Relaxed crystal structures

NaSr3Mn4O12 (P-3m1), relaxed in r2SCAN:
{"group": "P-3m1", "cell": {"a": 5.409, "c": 9.042}, "sites": [["Na", "1a", 0, 0, 0], ["Sr", "1b", 0, 0, 0.5], ["Sr", "2d", "1/3", "2/3", 0.2442], ["Mn", "2d", "1/3", "2/3", 0.6129], ["Mn", "2d", "1/3", "2/3", 0.89], ["O", "3e", 0.5, 0, 0], ["O", "3f", 0.5, 0, 0.5], ["O", "6i", 0.1825, 0.8175, 0.749]]}

KSr5Mn6O18 (P63/mcm), relaxed in r2SCAN:
{"group": "P6_3/mcm", "cell": {"a": 9.444, "c": 9.043}, "sites": [["K", "2b", 0, 0, 0], ["Sr", "4d", "1/3", "2/3", 0], ["Sr", "6g", 0.3281, 0, 0.25], ["Mn", "12k", 0.3336, 0, 0.6114], ["O", "6f", 0.5, 0, 0], ["O", "12i", 0.1706, 0.3412, 0], ["O", "6g", 0.8133, 0, 0.25], ["O", "12j", 0.1508, 0.6648, 0.25]]}

KSr5Mn6O18 (P63/mcm), relaxed in r2SCAN+U:
{"group": "P6_3/mcm", "cell": {"a": 9.478, "c": 9.085}, "sites": [["K", "2b", 0, 0, 0], ["Sr", "4d", "1/3", "2/3", 0], ["Sr", "6g", 0.3279, 0, 0.25], ["Mn", "12k", 0.3337, 0, 0.6114], ["O", "6f", 0.5, 0, 0], ["O", "12i", 0.171, 0.342, 0], ["O", "6g", 0.8134, 0, 0.25], ["O", "12j", 0.1506, 0.6646, 0.25]]}

NaCa3Mn6O16 (Cm), relaxed in r2SCAN:
{"group": "Cm", "cell": {"a": 11.076, "b": 5.792, "c": 9.809, "beta": 109.52}, "sites": [["Na", "2a", 0.7266, 0, 0.3353], ["Ca", "2a", 0.7255, 0, 0.8336], ["Ca", "2a", 0.2726, 0, 0.173], ["Ca", "2a", 0.2753, 0, 0.6634], ["Mn", "2a", 0.0017, 0, 0.2492], ["Mn", "2a", 0, 0, 0.7486], ["Mn", "4b", -0.0005, 0.2604, 0.0013], ["Mn", "4b", 0.0008, 0.2605, 0.497], ["O", "4b", 0.0981, 0.2233, 0.1936], ["O", "4b", 0.1001, 0.2226, 0.6949], ["O", "4b", 0.9049, 0.2238, 0.306], ["O", "4b", 0.8999, 0.2229, 0.8041], ["O", "2a", 0.0975, 0, 0.4501], ["O", "2a", 0.0957, 0, 0.9518], ["O", "2a", 0.9032, 0, 0.0492], ["O", "2a", 0.9068, 0, 0.5491], ["O", "2a", 0.6022, 0, 0.481], ["O", "2a", 0.5996, 0, 0.9761], ["O", "2a", 0.3974, 0, 0.0232], ["O", "2a", 0.3983, 0, 0.5181]]}

NaSr5Mn6O18 (P63/mcm), relaxed in r2SCAN:
{"group": "P6_3/mcm", "cell": {"a": 9.393, "c": 9.041}, "sites": [["Na", "2b", 0, 0, 0], ["Sr", "4d", "1/3", "2/3", 0], ["Sr", "6g", 0.3275, 0, 0.25], ["Mn", "12k", 0.3319, 0, 0.6116], ["O", "6f", 0.5, 0, 0], ["O", "12i", 0.1684, 0.3368, 0], ["O", "6g", 0.8162, 0, 0.25], ["O", "12j", 0.1518, 0.6667, 0.25]]}

KBa3Sr2Mn6O18 (P63/mcm), relaxed in r2SCAN:
{"group": "P6_3/mcm", "cell": {"a": 9.613, "c": 9.161}, "sites": [["K", "2b", 0, 0, 0], ["Sr", "4d", "1/3", "2/3", 0], ["Ba", "6g", 0.3284, 0, 0.25], ["Mn", "12k", 0.3345, 0, 0.6114], ["O", "6f", 0.5, 0, 0], ["O", "12i", 0.1716, 0.3432, 0], ["O", "6g", 0.8091, 0, 0.25], ["O", "12j", 0.1475, 0.6639, 0.25]]}

NaSr5Mn6O18 (Cmc21), relaxed in r2SCAN:
{"group": "Cmc2_1", "cell": {"a": 16.276, "b": 9.404, "c": 8.996}, "sites": [["Na", "4a", 0, 0.1731, 0], ["Sr", "4a", 0, 0.4893, 0.2444], ["Sr", "8b", 0.1657, 0.0111, 0.7493], ["Sr", "8b", 0.1672, 0.3311, 0.4981], ["Mn", "4a", 0, 0.1553, 0.3625], ["Mn", "4a", 0, 0.1733, 0.6397], ["Mn", "8b", 0.1649, 0.3221, 0.1348], ["Mn", "8b", 0.166, 0.3431, 0.8609], ["O", "4a", 0, 0.0248, 0.7681], ["O", "4a", 0, 0.3168, 0.4838], ["O", "8b", 0.076, 0.0915, 0.5077], ["O", "8b", 0.084, 0.2282, 0.2426], ["O", "8b", 0.0839, 0.2721, 0.7359], ["O", "8b", 0.0907, 0.4102, 0.0049], ["O", "8b", 0.1663, 0.4795, 0.262], ["O", "8b", 0.167, 0.1824, 0.9835], ["O", "8b", 0.2423, 0.4094, 0.005], ["O", "8b", 0.2497, 0.2297, 0.24]]}

KSr5Mn6O18 (Cmcm), relaxed in r2SCAN:
{"group": "Cmcm", "cell": {"a": 16.349, "b": 9.433, "c": 9.028}, "sites": [["K", "4c", 0, 0.3318, 0.25], ["Sr", "4a", 0, 0, 0], ["Sr", "8e", 0.336, 0, 0], ["Sr", "8g", 0.1669, 0.8333, 0.25], ["Mn", "8f", 0, 0.3333, 0.6111], ["Mn", "16h", 0.1669, 0.1664, 0.112], ["O", "4b", 0, 0.5, 0], ["O", "4c", 0, 0.8194, 0.25], ["O", "8d", 0.25, 0.25, 0], ["O", "8e", 0.1687, 0, 0], ["O", "8g", 0.076, 0.5958, 0.25], ["O", "8g", 0.0935, 0.0866, 0.25], ["O", "8g", 0.1688, 0.3163, 0.25], ["O", "8g", 0.2437, 0.0908, 0.25], ["O", "16h", 0.085, 0.2465, 0.5049]]}

NaSr5Mn6O18 (P63), relaxed in r2SCAN:
{"group": "P6_3", "cell": {"a": 9.392, "c": 9.044}, "sites": [["Na", "2b", "1/3", "2/3", 0.0361], ["Sr", "2b", "1/3", "2/3", 0.5023], ["Sr", "2a", 0, 0, 0.0003], ["Sr", "6c", 0.3367, 0.0022, 0.2513], ["Mn", "6c", 0.3351, 0.0026, 0.6116], ["Mn", "6c", 0.3333, -0.0026, 0.8884], ["O", "6c", 0.5014, 0.0025, 0], ["O", "6c", 0.1647, 0.3305, 0], ["O", "6c", 0.3327, 0.1664, -0.0001], ["O", "6c", 0.8183, -0.0003, 0.2501], ["O", "6c", 0.1514, 0.6668, 0.2515], ["O", "6c", 0.6664, 0.1499, 0.247]]}
